Relaxed structures: Pnma Ru4Si3(001) on R3m InSe(0001)

4 cells of Ru4Si3(001) on 6 of InSe(0001), with [010] along [1-210]; the film is strained by +1.0% and +0.4% in the plane and −0.6% along its normal. The learned potential PET-MAD placed the film on the substrate, for up to three pairs of terminations. DFT then relaxed up to 6 Å on each side of the interface, with the rest of the substrate held and the rest of the film rigid, and the same atoms of each slab alone.

The interface (36 In, 64 Ru, 36 Se and 48 Si atoms), relaxed in r2SCAN+rVV10:
184
Lattice="4.022 0 0 0 20.8989 0 0 0 53.76" pbc="T T F"
Se 0.005 0.006 6.756
Se 2.016 3.489 6.756
Se 0.005 6.972 6.756
Se 2.016 10.455 6.756
Se 0.005 13.938 6.756
Se 2.016 17.422 6.756
In 0.005 2.328 8.029
In 2.016 5.812 8.029
In 0.005 9.295 8.029
In 2.016 12.778 8.029
In 0.005 16.261 8.029
In 2.016 19.744 8.029
In 0 2.322 10.825
In 2.011 5.805 10.825
In 0 9.288 10.825
In 2.011 12.772 10.825
In 0 16.255 10.825
In 2.011 19.738 10.825
Se 0 0 12.095
Se 2.011 3.483 12.095
Se 0 6.966 12.095
Se 2.011 10.45 12.095
Se 0 13.933 12.095
Se 2.011 17.416 12.095
Se 0 2.322 15.199
Se 2.011 5.805 15.199
Se 0 9.288 15.199
Se 2.011 12.772 15.199
Se 0 16.255 15.199
Se 2.011 19.738 15.199
In 2.011 1.161 16.469
In 0 4.644 16.469
In 2.011 8.127 16.469
In 0 11.611 16.469
In 2.011 15.094 16.469
In 0 18.577 16.469
In 2.011 1.161 19.257
In 0 4.644 19.257
In 2.011 8.127 19.257
In 0 11.611 19.257
In 2.011 15.094 19.257
In 0 18.577 19.257
Se 0 2.322 20.527
Se 2.011 5.805 20.527
Se 0 9.288 20.527
Se 2.011 12.772 20.527
Se 0 16.255 20.527
Se 2.011 19.738 20.527
Se 2.011 1.161 23.632
Se 0 4.644 23.632
Se 2.011 8.127 23.632
Se 0 11.611 23.632
Se 2.011 15.094 23.632
Se 0 18.577 23.632
In 0.001 6.961 24.832
In 2.01 17.41 24.833
In 0.006 0.009 24.881
In 2.005 10.459 24.88
In 1.996 3.484 24.966
In 0.015 13.933 24.966
In 3.922 6.958 27.556
In 2.131 17.404 27.557
In 1.92 10.438 27.659
In 0.115 20.892 27.66
In 1.887 3.463 27.868
In 0.154 13.912 27.867
Se 1.927 8.089 28.833
Se 0.104 18.54 28.83
Se 2.144 1.025 29.106
Se 3.839 4.81 29.098
Se 3.915 11.472 29.103
Se 2.226 15.259 29.1
Ru 2.958 0.299 31.52
Ru 3.161 5.389 31.52
Si 3.106 8.057 31.479
Ru 3.135 10.746 31.522
Ru 2.933 15.837 31.518
Si 2.99 18.508 31.477
Si 3.096 2.815 31.574
Si 3.001 13.263 31.574
Ru 1.09 8.849 32.401
Ru 0.984 19.297 32.4
Ru 1.089 3.544 32.475
Ru 0.986 13.992 32.475
Si 1.1 5.929 32.845
Si 0.974 16.377 32.846
Si 1.002 0.749 32.86
Si 1.071 11.2 32.86
Ru 3.062 1.93 33.738
Ru 3.082 7.157 33.659
Ru 3.035 12.38 33.738
Ru 3.014 17.606 33.657
Ru 3.054 9.779 34.146
Ru 3.044 20.229 34.145
Ru 3.061 4.555 34.163
Ru 3.036 15.005 34.163
Si 1.049 8.559 34.801
Si 1.026 19.008 34.8
Si 1.047 3.343 34.879
Si 1.028 13.793 34.88
Ru 1.04 0.958 35.34
Ru 1.06 6.197 35.318
Ru 1.035 11.407 35.34
Ru 1.015 16.646 35.317
Ru 3.058 8.011 36.344
Ru 3.038 18.46 36.343
Si 3.05 0.149 36.4
Ru 3.05 2.787 36.363
Si 3.066 5.401 36.398
Si 3.046 10.599 36.4
Ru 3.046 13.236 36.363
Si 3.03 15.851 36.398
Si 1.038 1.953 37.573
Ru 1.038 4.472 37.627
Si 1.038 7.177 37.573
Ru 1.038 9.697 37.627
Si 1.038 12.402 37.573
Ru 1.038 14.922 37.627
Si 1.038 17.627 37.573
Ru 1.038 20.146 37.627
Ru 3.048 1.055 38.656
Si 3.048 3.575 38.709
Ru 3.048 6.28 38.656
Si 3.048 8.8 38.709
Ru 3.048 11.505 38.656
Si 3.048 14.024 38.709
Ru 3.048 16.729 38.656
Si 3.048 19.249 38.709
Si 1.036 0.12 39.906
Si 1.036 5.345 39.906
Si 1.036 10.57 39.906
Si 1.036 15.795 39.906
Ru 1.036 2.725 39.951
Ru 1.036 7.95 39.951
Ru 1.036 13.175 39.951
Ru 1.036 18.399 39.951
Ru 3.047 4.538 40.94
Ru 3.047 9.762 40.94
Ru 3.047 14.987 40.94
Ru 3.047 20.212 40.94
Si 3.046 2.116 41.352
Si 3.046 7.34 41.352
Si 3.046 12.565 41.352
Si 3.046 17.79 41.352
Ru 1.037 0.958 42.15
Ru 1.037 6.183 42.15
Ru 1.037 11.408 42.15
Ru 1.037 16.632 42.15
Ru 1.034 3.574 42.619
Ru 1.034 8.799 42.619
Ru 1.034 14.024 42.619
Ru 1.034 19.248 42.619
Si 3.044 4.67 43.522
Si 3.044 9.895 43.522
Si 3.044 15.12 43.522
Si 3.044 20.345 43.522
Ru 3.047 1.924 43.808
Ru 3.047 7.149 43.808
Ru 3.047 12.373 43.808
Ru 3.047 17.598 43.808
Ru 1.032 0.151 44.744
Ru 1.032 5.375 44.744
Ru 1.032 10.6 44.744
Ru 1.032 15.825 44.744
Si 1.035 2.716 44.856
Si 1.035 7.941 44.856
Si 1.035 13.166 44.856
Si 1.035 18.39 44.856
Ru 3.046 3.716 46.007
Ru 3.046 8.941 46.007
Ru 3.046 14.166 46.007
Ru 3.046 19.391 46.007
Si 3.045 0.955 46.109
Si 3.045 6.18 46.109
Si 3.045 11.405 46.109
Si 3.045 16.629 46.109
Ru 1.033 1.841 47.051
Si 1.036 4.572 47.074
Ru 1.033 7.066 47.051
Si 1.036 9.796 47.074
Ru 1.033 12.291 47.051
Si 1.036 15.021 47.074
Ru 1.033 17.515 47.051
Si 1.036 20.246 47.074

The strained slab of Pnma Ru4Si3(001) alone (64 Ru and 48 Si atoms), relaxed in r2SCAN+rVV10:
112
Lattice="4.022 0 0 0 20.8989 0 0 0 28.8" pbc="T T F"
Si 3.051 2.776 6.579
Si 3.051 8.001 6.579
Si 3.051 13.225 6.579
Si 3.051 18.45 6.579
Ru 3.051 0.219 6.697
Ru 3.051 5.443 6.697
Ru 3.051 10.668 6.697
Ru 3.051 15.893 6.697
Ru 1.04 3.544 7.498
Ru 1.04 8.767 7.498
Ru 1.04 13.993 7.498
Ru 1.04 19.217 7.499
Si 1.04 0.708 7.962
Si 1.04 5.934 7.961
Si 1.04 11.158 7.961
Si 1.04 16.383 7.962
Ru 3.051 1.929 8.81
Ru 3.051 7.154 8.81
Ru 3.051 12.378 8.81
Ru 3.051 17.603 8.81
Ru 3.052 4.541 9.251
Ru 3.051 9.766 9.251
Ru 3.051 14.991 9.251
Ru 3.051 20.216 9.251
Si 1.04 3.32 9.927
Si 1.04 8.544 9.928
Si 1.04 13.769 9.927
Si 1.04 18.994 9.927
Ru 1.04 0.944 10.433
Ru 1.04 6.168 10.433
Ru 1.04 11.393 10.433
Ru 1.04 16.617 10.433
Si 3.051 0.147 11.506
Ru 3.051 2.776 11.462
Si 3.051 5.371 11.506
Ru 3.051 8.001 11.462
Si 3.051 10.596 11.506
Ru 3.051 13.225 11.462
Si 3.051 15.821 11.506
Ru 3.051 18.45 11.462
Si 1.04 1.941 12.68
Ru 1.04 4.461 12.733
Si 1.04 7.166 12.68
Ru 1.04 9.686 12.733
Si 1.04 12.391 12.68
Ru 1.04 14.91 12.733
Si 1.04 17.616 12.68
Ru 1.04 20.135 12.733
Ru 3.051 1.044 13.762
Si 3.051 3.564 13.815
Ru 3.051 6.269 13.762
Si 3.051 8.789 13.815
Ru 3.051 11.493 13.762
Si 3.051 14.013 13.815
Ru 3.051 16.718 13.762
Si 3.051 19.238 13.815
Si 1.039 0.109 15.013
Si 1.039 5.334 15.013
Si 1.039 10.559 15.013
Si 1.039 15.783 15.013
Ru 1.039 2.714 15.057
Ru 1.039 7.939 15.057
Ru 1.039 13.163 15.057
Ru 1.039 18.388 15.057
Ru 3.05 4.526 16.047
Ru 3.05 9.751 16.047
Ru 3.05 14.976 16.047
Ru 3.05 20.201 16.047
Si 3.049 2.104 16.458
Si 3.049 7.329 16.458
Si 3.049 12.554 16.458
Si 3.049 17.779 16.458
Ru 1.04 0.947 17.257
Ru 1.04 6.172 17.257
Ru 1.04 11.396 17.257
Ru 1.04 16.621 17.257
Ru 1.037 3.563 17.725
Ru 1.037 8.788 17.725
Ru 1.037 14.013 17.725
Ru 1.037 19.237 17.725
Si 3.047 4.659 18.629
Si 3.047 9.884 18.629
Si 3.047 15.109 18.629
Si 3.047 20.333 18.629
Ru 3.05 1.913 18.914
Ru 3.05 7.137 18.914
Ru 3.05 12.362 18.914
Ru 3.05 17.587 18.914
Ru 1.035 0.139 19.851
Ru 1.035 5.364 19.851
Ru 1.035 10.589 19.851
Ru 1.035 15.814 19.851
Si 1.038 2.705 19.962
Si 1.038 7.93 19.962
Si 1.038 13.154 19.962
Si 1.038 18.379 19.962
Ru 3.049 3.705 21.114
Ru 3.049 8.93 21.114
Ru 3.049 14.155 21.114
Ru 3.049 19.379 21.114
Si 3.048 0.944 21.216
Si 3.048 6.169 21.216
Si 3.048 11.393 21.216
Si 3.048 16.618 21.216
Ru 1.036 1.83 22.158
Si 1.038 4.56 22.18
Ru 1.036 7.055 22.158
Si 1.038 9.785 22.18
Ru 1.036 12.28 22.158
Si 1.038 15.01 22.18
Ru 1.036 17.504 22.158
Si 1.038 20.235 22.18

The interface (36 In, 64 Ru, 36 Se and 48 Si atoms), relaxed in r2SCAN+rVV10:
184
Lattice="4.022 0 0 0 20.8989 0 0 0 53.76" pbc="T T F"
Se 0.005 0.006 6.699
Se 2.016 3.489 6.699
Se 0.005 6.972 6.699
Se 2.016 10.455 6.699
Se 0.005 13.938 6.699
Se 2.016 17.422 6.699
In 0.005 2.328 7.973
In 2.016 5.812 7.973
In 0.005 9.295 7.973
In 2.016 12.778 7.973
In 0.005 16.261 7.973
In 2.016 19.744 7.973
In 0 2.322 10.768
In 2.011 5.805 10.768
In 0 9.288 10.768
In 2.011 12.772 10.768
In 0 16.255 10.768
In 2.011 19.738 10.768
Se 0 0 12.039
Se 2.011 3.483 12.039
Se 0 6.966 12.039
Se 2.011 10.45 12.039
Se 0 13.933 12.039
Se 2.011 17.416 12.039
Se 0 2.322 15.143
Se 2.011 5.805 15.143
Se 0 9.288 15.143
Se 2.011 12.772 15.143
Se 0 16.255 15.143
Se 2.011 19.738 15.143
In 2.011 1.161 16.413
In 0 4.644 16.413
In 2.011 8.127 16.413
In 0 11.611 16.413
In 2.011 15.094 16.413
In 0 18.577 16.413
In 2.011 1.161 19.201
In 0 4.644 19.201
In 2.011 8.127 19.201
In 0 11.611 19.201
In 2.011 15.094 19.201
In 0 18.577 19.201
Se 0 2.322 20.471
Se 2.011 5.805 20.471
Se 0 9.288 20.471
Se 2.011 12.772 20.471
Se 0 16.255 20.471
Se 2.011 19.738 20.471
Se 2.011 1.161 23.575
Se 0 4.644 23.575
Se 2.011 8.127 23.575
Se 0 11.611 23.575
Se 2.011 15.094 23.575
Se 0 18.577 23.575
In 2.013 3.478 24.789
In 0.005 6.975 24.822
In 4.02 13.928 24.788
In 2.007 17.424 24.821
In 0.017 -0.002 24.901
In 1.995 10.449 24.901
In 2.151 3.479 27.526
In 3.917 13.938 27.524
In 0.15 6.964 27.595
In 1.899 17.404 27.593
In 1.889 10.447 27.79
In 0.178 20.892 27.788
Se 0.124 4.628 28.795
Se 1.92 15.073 28.8
Se 2.258 1.312 29.049
Se 2.18 8.022 29.02
Se 3.835 11.766 29.045
Se 3.894 18.464 29.012
Ru 3.021 7.349 31.433
Ru 3.143 17.791 31.437
Ru 2.976 1.98 31.469
Si 3.037 4.56 31.505
Ru 3.186 12.434 31.469
Si 3.128 15.016 31.51
Si 3.129 9.834 31.627
Si 3.038 20.279 31.628
Si 0.995 2.873 32.448
Si 1.147 13.32 32.449
Si 1.04 8.06 32.538
Si 1.104 18.509 32.534
Ru 1.026 5.414 32.585
Ru 1.117 15.863 32.592
Ru 1.028 0.134 32.672
Ru 1.117 10.583 32.672
Si 3.068 6.39 33.731
Si 3.098 16.84 33.736
Si 3.053 1.209 33.768
Ru 3.053 3.711 33.782
Ru 3.094 8.901 33.839
Si 3.114 11.658 33.768
Ru 3.113 14.16 33.784
Ru 3.071 19.351 33.84
Ru 1.052 1.973 34.815
Ru 1.071 7.151 34.821
Ru 1.092 12.422 34.817
Ru 1.073 17.603 34.823
Si 1.049 4.435 35.055
Si 1.08 9.628 35.094
Si 1.094 14.884 35.055
Si 1.063 20.08 35.093
Ru 3.071 0.273 35.981
Ru 3.071 5.488 35.977
Ru 3.094 10.722 35.98
Ru 3.093 15.938 35.978
Ru 3.085 2.877 36.461
Ru 3.085 8.102 36.461
Ru 3.085 13.327 36.461
Ru 3.085 18.551 36.461
Si 1.074 1.717 37.255
Si 1.074 6.942 37.255
Si 1.074 12.167 37.255
Si 1.074 17.392 37.255
Ru 1.071 4.521 37.672
Ru 1.071 9.746 37.672
Ru 1.071 14.97 37.672
Ru 1.071 20.195 37.672
Ru 3.083 1.114 38.659
Si 3.082 3.718 38.708
Ru 3.083 6.338 38.659
Si 3.082 8.943 38.708
Ru 3.083 11.563 38.659
Si 3.082 14.168 38.708
Ru 3.083 16.788 38.659
Si 3.082 19.392 38.708
Si 1.071 0.265 39.903
Si 1.071 5.49 39.903
Si 1.071 10.715 39.903
Si 1.071 15.939 39.903
Ru 1.071 2.785 39.956
Ru 1.071 8.009 39.956
Ru 1.071 13.234 39.956
Ru 1.071 18.459 39.956
Si 3.081 1.887 41.038
Ru 3.082 4.592 40.985
Si 3.081 7.112 41.038
Ru 3.082 9.817 40.985
Si 3.081 12.337 41.038
Ru 3.082 15.042 40.985
Si 3.081 17.562 41.038
Ru 3.082 20.267 40.985
Si 1.069 3.658 42.236
Si 1.069 8.882 42.236
Si 1.069 14.107 42.236
Si 1.069 19.332 42.236
Ru 1.069 1.038 42.28
Ru 1.069 6.262 42.28
Ru 1.069 11.487 42.28
Ru 1.069 16.712 42.28
Ru 3.081 2.865 43.277
Ru 3.081 8.09 43.277
Ru 3.081 13.314 43.277
Ru 3.081 18.539 43.277
Si 3.082 0.472 43.766
Si 3.082 5.697 43.766
Si 3.082 10.922 43.766
Si 3.082 16.147 43.766
Ru 1.071 4.482 44.472
Ru 1.071 9.706 44.472
Ru 1.071 14.931 44.472
Ru 1.071 20.156 44.472
Ru 1.069 1.865 44.89
Ru 1.069 7.089 44.89
Ru 1.069 12.314 44.89
Ru 1.069 17.539 44.89
Si 3.082 3.087 45.762
Si 3.082 8.312 45.762
Si 3.082 13.536 45.762
Si 3.082 18.761 45.762
Ru 3.081 0.266 46.213
Ru 3.081 5.49 46.213
Ru 3.081 10.715 46.213
Ru 3.081 15.94 46.213
Ru 1.069 3.545 47.025
Ru 1.069 8.77 47.025
Ru 1.069 13.994 47.025
Ru 1.069 19.219 47.025
Si 1.069 1.038 47.116
Si 1.069 6.263 47.116
Si 1.069 11.487 47.116
Si 1.069 16.712 47.116

The strained slab of Pnma Ru4Si3(001) alone (64 Ru and 48 Si atoms), relaxed in r2SCAN+rVV10:
112
Lattice="4.022 0 0 0 20.8989 0 0 0 28.8" pbc="T T F"
Ru 3.09 2.017 6.616
Si 3.09 4.581 6.59
Ru 3.09 7.242 6.616
Si 3.09 9.806 6.59
Ru 3.09 12.466 6.616
Si 3.09 15.03 6.59
Ru 3.09 17.691 6.616
Si 3.09 20.255 6.59
Ru 1.079 0.2 7.592
Si 1.079 2.904 7.577
Ru 1.079 5.425 7.591
Si 1.079 8.129 7.578
Ru 1.079 10.649 7.592
Si 1.079 13.354 7.577
Ru 1.079 15.874 7.591
Si 1.079 18.578 7.577
Si 3.09 1.181 8.837
Si 3.09 6.406 8.837
Si 3.09 11.631 8.837
Si 3.09 16.855 8.837
Ru 3.09 3.756 8.888
Ru 3.09 8.98 8.888
Ru 3.09 14.205 8.888
Ru 3.09 19.43 8.888
Ru 1.079 1.945 9.86
Ru 1.079 7.169 9.86
Ru 1.079 12.394 9.86
Ru 1.079 17.619 9.86
Si 1.079 4.424 10.163
Si 1.079 9.649 10.162
Si 1.079 14.874 10.163
Si 1.079 20.099 10.163
Ru 3.09 0.302 11.068
Ru 3.09 5.527 11.068
Ru 3.09 10.752 11.068
Ru 3.09 15.977 11.068
Ru 3.092 2.912 11.535
Ru 3.092 8.136 11.535
Ru 3.092 13.361 11.535
Ru 3.092 18.586 11.535
Si 1.081 1.752 12.329
Si 1.081 6.977 12.329
Si 1.081 12.201 12.329
Si 1.081 17.426 12.329
Ru 1.078 4.556 12.746
Ru 1.078 9.78 12.746
Ru 1.078 15.005 12.746
Ru 1.078 20.23 12.746
Ru 3.09 1.148 13.733
Ru 3.09 6.373 13.733
Ru 3.09 11.598 13.733
Ru 3.09 16.823 13.733
Si 3.089 3.753 13.782
Si 3.089 8.977 13.782
Si 3.089 14.202 13.782
Si 3.089 19.427 13.782
Si 1.078 0.3 14.977
Ru 1.078 2.819 15.03
Si 1.078 5.524 14.977
Ru 1.078 8.044 15.03
Si 1.078 10.749 14.977
Ru 1.078 13.268 15.03
Si 1.078 15.974 14.977
Ru 1.078 18.493 15.03
Si 3.088 1.922 16.112
Ru 3.089 4.627 16.059
Si 3.088 7.147 16.112
Ru 3.089 9.852 16.059
Si 3.088 12.371 16.112
Ru 3.089 15.076 16.059
Si 3.088 17.596 16.112
Ru 3.089 20.301 16.059
Si 1.076 3.692 17.31
Si 1.076 8.917 17.31
Si 1.076 14.142 17.31
Si 1.076 19.366 17.31
Ru 1.076 1.072 17.354
Ru 1.076 6.297 17.354
Ru 1.076 11.522 17.354
Ru 1.076 16.746 17.354
Ru 3.088 2.899 18.351
Ru 3.088 8.124 18.351
Ru 3.088 13.349 18.351
Ru 3.088 18.574 18.351
Si 3.089 0.507 18.84
Si 3.089 5.732 18.84
Si 3.089 10.956 18.84
Si 3.089 16.181 18.84
Ru 1.078 4.516 19.546
Ru 1.078 9.741 19.546
Ru 1.078 14.966 19.546
Ru 1.078 20.19 19.546
Ru 1.076 1.899 19.964
Ru 1.076 7.124 19.964
Ru 1.076 12.348 19.964
Ru 1.076 17.573 19.964
Si 3.089 3.121 20.836
Si 3.089 8.346 20.836
Si 3.089 13.571 20.836
Si 3.089 18.796 20.836
Ru 3.088 0.3 21.288
Ru 3.088 5.525 21.288
Ru 3.088 10.75 21.288
Ru 3.088 15.975 21.288
Ru 1.076 3.579 22.099
Ru 1.076 8.804 22.099
Ru 1.076 14.029 22.099
Ru 1.076 19.254 22.099
Si 1.076 1.072 22.19
Si 1.076 6.297 22.19
Si 1.076 11.522 22.19
Si 1.076 16.747 22.19

The interface (36 In, 64 Ru, 36 Se and 48 Si atoms), relaxed in r2SCAN+rVV10:
184
Lattice="4.022 0 0 0 20.8989 0 0 0 53.76" pbc="T T F"
Se 0.005 0.006 6.82
Se 2.016 3.489 6.82
Se 0.005 6.972 6.82
Se 2.016 10.455 6.82
Se 0.005 13.938 6.82
Se 2.016 17.422 6.82
In 0.005 2.328 8.093
In 2.016 5.812 8.093
In 0.005 9.295 8.093
In 2.016 12.778 8.093
In 0.005 16.261 8.093
In 2.016 19.744 8.093
In 0 2.322 10.888
In 2.011 5.805 10.888
In 0 9.288 10.888
In 2.011 12.772 10.888
In 0 16.255 10.888
In 2.011 19.738 10.888
Se 0 0 12.159
Se 2.011 3.483 12.159
Se 0 6.966 12.159
Se 2.011 10.45 12.159
Se 0 13.933 12.159
Se 2.011 17.416 12.159
Se 0 2.322 15.263
Se 2.011 5.805 15.263
Se 0 9.288 15.263
Se 2.011 12.772 15.263
Se 0 16.255 15.263
Se 2.011 19.738 15.263
In 2.011 1.161 16.533
In 0 4.644 16.533
In 2.011 8.127 16.533
In 0 11.611 16.533
In 2.011 15.094 16.533
In 0 18.577 16.533
In 2.011 1.161 19.321
In 0 4.644 19.321
In 2.011 8.127 19.321
In 0 11.611 19.321
In 2.011 15.094 19.321
In 0 18.577 19.321
Se 0 2.322 20.591
Se 2.011 5.805 20.591
Se 0 9.288 20.591
Se 2.011 12.772 20.591
Se 0 16.255 20.591
Se 2.011 19.738 20.591
Se 2.011 1.161 23.695
Se 0 4.644 23.695
Se 2.011 8.127 23.695
Se 0 11.611 23.695
Se 2.011 15.094 23.695
Se 0 18.577 23.695
In 0.004 0.009 24.944
In 4.02 6.962 24.908
In 2.007 10.458 24.944
In 2.013 17.411 24.908
In 1.994 3.481 25.02
In 0.017 13.931 25.021
In 3.906 6.955 27.645
In 2.132 17.406 27.646
In 1.892 10.44 27.72
In 0.123 20.89 27.719
In 1.86 3.468 27.903
In 0.157 13.917 27.904
Se 1.913 8.101 28.921
Se 0.102 18.552 28.921
Se 2.15 1.046 29.144
Se 3.887 11.495 29.145
Se 3.806 4.784 29.162
Se 2.233 15.235 29.162
Ru 2.962 0.372 31.572
Ru 3.117 5.466 31.584
Si 3.056 8.046 31.613
Ru 3.067 10.822 31.572
Ru 2.912 15.916 31.584
Si 2.973 18.495 31.613
Si 3.066 2.854 31.739
Si 2.963 13.304 31.739
Si 1.08 6.334 32.565
Si 0.927 16.784 32.564
Si 0.98 1.089 32.691
Ru 1.049 8.937 32.721
Si 1.027 11.538 32.691
Ru 0.958 19.387 32.721
Ru 1.054 3.661 32.774
Ru 0.953 14.111 32.774
Ru 3.032 1.951 33.948
Si 3.054 4.725 33.875
Ru 3.048 7.189 33.863
Si 3.034 9.916 33.854
Ru 2.997 12.4 33.948
Si 2.975 15.175 33.876
Ru 2.981 17.639 33.863
Si 2.995 20.366 33.854
Si 1.013 2.901 35.047
Ru 1.029 5.497 35.048
Si 1.024 8.107 35.002
Si 0.995 13.35 35.047
Ru 0.978 15.946 35.048
Si 0.984 18.557 35.002
Ru 1.009 0.239 35.061
Ru 0.998 10.688 35.061
Ru 3.024 3.737 36.107
Ru 3.02 8.921 36.09
Ru 3.006 14.187 36.107
Ru 3.009 19.37 36.09
Si 3.015 0.905 36.434
Si 3.023 6.171 36.426
Si 3.013 11.355 36.434
Si 3.005 16.62 36.426
Ru 1.002 2.031 37.257
Ru 1.002 7.256 37.257
Ru 1.002 12.481 37.257
Ru 1.002 17.706 37.257
Ru 1.006 4.644 37.743
Ru 1.006 9.868 37.743
Ru 1.006 15.093 37.743
Ru 1.006 20.318 37.743
Si 3.017 3.484 38.538
Si 3.017 8.708 38.538
Si 3.017 13.933 38.538
Si 3.017 19.158 38.538
Ru 3.014 1.062 38.954
Ru 3.014 6.287 38.954
Ru 3.014 11.512 38.954
Ru 3.014 16.737 38.954
Ru 1.004 2.88 39.941
Ru 1.004 8.105 39.941
Ru 1.004 13.329 39.941
Ru 1.004 18.554 39.941
Si 1.003 0.26 39.991
Si 1.003 5.484 39.991
Si 1.003 10.709 39.991
Si 1.003 15.934 39.991
Si 3.014 2.031 41.185
Ru 3.014 4.551 41.239
Si 3.014 7.256 41.185
Ru 3.014 9.776 41.239
Si 3.014 12.481 41.185
Ru 3.014 15 41.239
Si 3.014 17.706 41.185
Ru 3.014 20.225 41.239
Ru 1.003 1.134 42.268
Si 1.002 3.654 42.321
Ru 1.003 6.359 42.268
Si 1.002 8.879 42.321
Ru 1.003 11.583 42.268
Si 1.002 14.103 42.321
Ru 1.003 16.808 42.268
Si 1.002 19.328 42.321
Si 3.013 0.178 43.509
Si 3.013 5.403 43.509
Si 3.013 10.628 43.509
Si 3.013 15.852 43.509
Ru 3.013 2.78 43.604
Ru 3.013 8.004 43.604
Ru 3.013 13.229 43.604
Ru 3.013 18.454 43.604
Ru 1.001 4.592 44.521
Ru 1.001 9.817 44.521
Ru 1.001 15.041 44.521
Ru 1.001 20.266 44.521
Si 1 1.971 44.734
Si 1 7.196 44.734
Si 1 12.421 44.734
Si 1 17.645 44.734
Ru 3.011 0.901 45.801
Ru 3.011 6.125 45.801
Ru 3.011 11.35 45.801
Ru 3.011 16.575 45.801
Ru 3.016 3.589 46.231
Ru 3.016 8.814 46.231
Ru 3.016 14.038 46.231
Ru 3.016 19.263 46.231
Si 0.998 5.192 46.926
Si 0.998 10.416 46.926
Si 0.998 15.641 46.926
Si 0.998 20.866 46.926
Ru 1.004 2.476 46.994
Ru 1.004 7.701 46.994
Ru 1.004 12.925 46.994
Ru 1.004 18.15 46.994

The strained slab of Pnma Ru4Si3(001) alone (64 Ru and 48 Si atoms), relaxed in r2SCAN+rVV10:
112
Lattice="4.022 0 0 0 20.8989 0 0 0 28.8" pbc="T T F"
Si 3.014 2.833 6.722
Si 3.014 8.058 6.722
Si 3.014 13.283 6.722
Si 3.014 18.508 6.722
Ru 3.015 0.268 6.752
Ru 3.015 5.493 6.752
Ru 3.015 10.718 6.752
Ru 3.015 15.942 6.753
Si 1.004 1.106 7.733
Si 1.004 6.331 7.732
Si 1.004 11.556 7.733
Si 1.004 16.781 7.732
Ru 1.004 3.692 7.767
Ru 1.004 8.917 7.767
Ru 1.004 14.142 7.767
Ru 1.004 19.366 7.767
Ru 3.015 2.015 9.003
Si 3.014 4.709 8.96
Ru 3.015 7.24 9.003
Si 3.014 9.933 8.96
Ru 3.015 12.464 9.003
Si 3.014 15.158 8.96
Ru 3.015 17.689 9.003
Si 3.014 20.383 8.96
Ru 1.004 0.263 10.111
Si 1.004 2.924 10.087
Ru 1.004 5.488 10.11
Si 1.004 8.149 10.087
Ru 1.004 10.713 10.111
Si 1.004 13.374 10.087
Ru 1.004 15.938 10.11
Si 1.004 18.598 10.087
Ru 3.015 3.758 11.192
Ru 3.015 8.983 11.193
Ru 3.015 14.208 11.192
Ru 3.015 19.432 11.192
Si 3.014 0.962 11.493
Si 3.014 6.186 11.493
Si 3.014 11.411 11.493
Si 3.014 16.636 11.493
Ru 1.002 2.049 12.331
Ru 1.002 7.274 12.331
Ru 1.002 12.498 12.331
Ru 1.002 17.723 12.331
Ru 1.006 4.661 12.817
Ru 1.006 9.886 12.817
Ru 1.006 15.111 12.817
Ru 1.006 20.335 12.817
Si 3.017 3.501 13.612
Si 3.017 8.726 13.612
Si 3.017 13.951 13.612
Si 3.017 19.175 13.612
Ru 3.014 1.08 14.028
Ru 3.014 6.305 14.028
Ru 3.014 11.53 14.028
Ru 3.014 16.754 14.028
Ru 1.004 2.898 15.015
Ru 1.004 8.122 15.015
Ru 1.004 13.347 15.015
Ru 1.004 18.572 15.015
Si 1.003 0.277 15.065
Si 1.003 5.502 15.065
Si 1.003 10.727 15.065
Si 1.003 15.952 15.065
Si 3.014 2.049 16.259
Ru 3.014 4.568 16.313
Si 3.014 7.274 16.259
Ru 3.014 9.793 16.313
Si 3.014 12.498 16.259
Ru 3.014 15.018 16.313
Si 3.014 17.723 16.259
Ru 3.014 20.242 16.313
Ru 1.003 1.151 17.342
Ru 1.003 6.376 17.342
Ru 1.003 11.601 17.342
Ru 1.003 16.826 17.342
Si 1.002 3.671 17.395
Si 1.002 8.896 17.395
Si 1.002 14.121 17.395
Si 1.002 19.346 17.395
Si 3.013 0.196 18.583
Si 3.013 5.42 18.583
Si 3.013 10.645 18.583
Si 3.013 15.87 18.583
Ru 3.013 2.797 18.678
Ru 3.013 8.022 18.678
Ru 3.013 13.247 18.678
Ru 3.013 18.471 18.678
Ru 1.001 4.609 19.595
Ru 1.001 9.834 19.595
Ru 1.001 15.059 19.595
Ru 1.001 20.284 19.595
Si 1 1.989 19.808
Si 1 7.214 19.808
Si 1 12.438 19.808
Si 1 17.663 19.808
Ru 3.011 0.918 20.875
Ru 3.011 6.143 20.875
Ru 3.011 11.368 20.875
Ru 3.011 16.592 20.875
Ru 3.016 3.606 21.305
Ru 3.016 8.831 21.305
Ru 3.016 14.056 21.305
Ru 3.016 19.28 21.305
Si 0.998 5.209 22
Si 0.998 10.434 22
Si 0.998 15.659 22
Si 0.998 20.884 22
Ru 1.004 2.494 22.068
Ru 1.004 7.718 22.068
Ru 1.004 12.943 22.068
Ru 1.004 18.168 22.068
